Relaxed structures: Pnma YF3(101) on P63/mmc InSe(0001)

1 cell of YF3(101) on 4 of InSe(0001), with [010] along [1-100]; the film is strained by +4.5% and +2.0% in the plane and −2.2% along its normal. The learned potential PET-MAD placed the film on the substrate, for up to three pairs of terminations. DFT then relaxed up to 6 Å on each side of the interface, with the rest of the substrate held and the rest of the film rigid, and the same atoms of each slab alone.

The strained slab of Pnma YF3(101) alone (72 F and 24 Y atoms), relaxed in r2SCAN+rVV10:
96
Lattice="0 6.9726 0 -8.0513 0 0 0 0 34.56" pbc="T T F"
F -5.985 2.344 6.653
F -2.036 2.346 7.26
F -0.217 0.261 7.427
F -0.217 4.433 7.426
Y -4.133 2.346 7.866
F -3.443 0.127 8.133
Y -7.846 2.347 8.105
F -3.443 4.566 8.133
F -5.822 0.889 8.646
F -5.822 3.804 8.647
Y -1.347 5.833 8.693
Y -5.042 5.833 9.262
F -1.226 1.039 9.536
F -1.225 3.653 9.534
F -7.403 5.832 9.904
F -3.806 2.346 10.009
F -2.985 5.833 10.421
F -7.242 2.347 10.606
F -5.422 0.138 11.084
F -5.425 4.55 11.081
Y -1.444 2.346 11.341
Y -5.178 2.346 11.808
F -0.85 0.138 11.891
F -0.85 4.554 11.887
F -3.216 1.052 12.147
F -3.216 3.641 12.145
Y -6.987 5.829 12.252
Y -2.593 5.834 12.705
F -6.698 1.044 13.002
F -6.699 3.641 13.002
F -4.875 5.822 13.435
F -1.122 2.346 13.546
F -0.423 5.826 14.014
F -4.724 2.348 14.127
F -2.9 0.156 14.559
F -2.901 4.535 14.56
Y -7.007 2.341 14.855
Y -2.619 2.345 15.307
F -6.356 0.156 15.383
F -6.361 4.543 15.379
F -0.691 1.046 15.683
F -0.687 3.632 15.687
Y -4.431 5.829 15.759
Y -0.041 5.834 16.211
F -4.146 1.044 16.508
F -4.146 3.641 16.507
F -2.323 5.822 16.941
F -6.621 2.346 17.052
F -5.922 5.826 17.52
F -2.172 2.348 17.633
F -0.348 0.156 18.065
F -0.349 4.535 18.065
Y -4.454 2.341 18.361
Y -0.066 2.345 18.813
F -3.804 0.156 18.889
F -3.808 4.543 18.885
F -6.19 1.046 19.189
F -6.186 3.632 19.193
Y -1.878 5.829 19.265
Y -5.539 5.834 19.717
F -1.593 1.044 20.014
F -1.594 3.641 20.013
F -7.822 5.822 20.447
F -4.069 2.346 20.558
F -3.37 5.826 21.026
F -7.671 2.348 21.139
F -5.847 0.156 21.571
F -5.848 4.535 21.571
Y -1.902 2.341 21.866
Y -5.565 2.345 22.319
F -1.252 0.156 22.395
F -1.256 4.543 22.39
F -3.636 1.063 22.686
F -3.638 3.623 22.69
Y -7.364 5.83 22.77
Y -3.038 5.83 23.236
F -7.117 1.065 23.495
F -7.119 3.626 23.494
F -5.295 5.831 23.961
F -1.504 2.346 24.155
F -0.724 5.83 24.55
F -5.148 2.346 24.678
F -3.275 0.164 25.047
F -3.273 4.528 25.047
Y -7.505 2.345 25.318
F -6.725 0.302 25.928
Y -3.153 2.346 25.886
F -6.729 4.39 25.926
F -1.045 1.082 26.455
F -1.048 3.608 26.455
Y -4.721 5.834 26.469
Y -0.382 5.832 26.703
F -4.286 0.95 27.154
F -4.289 3.744 27.152
F -2.461 5.832 27.35
F -6.604 5.831 27.953
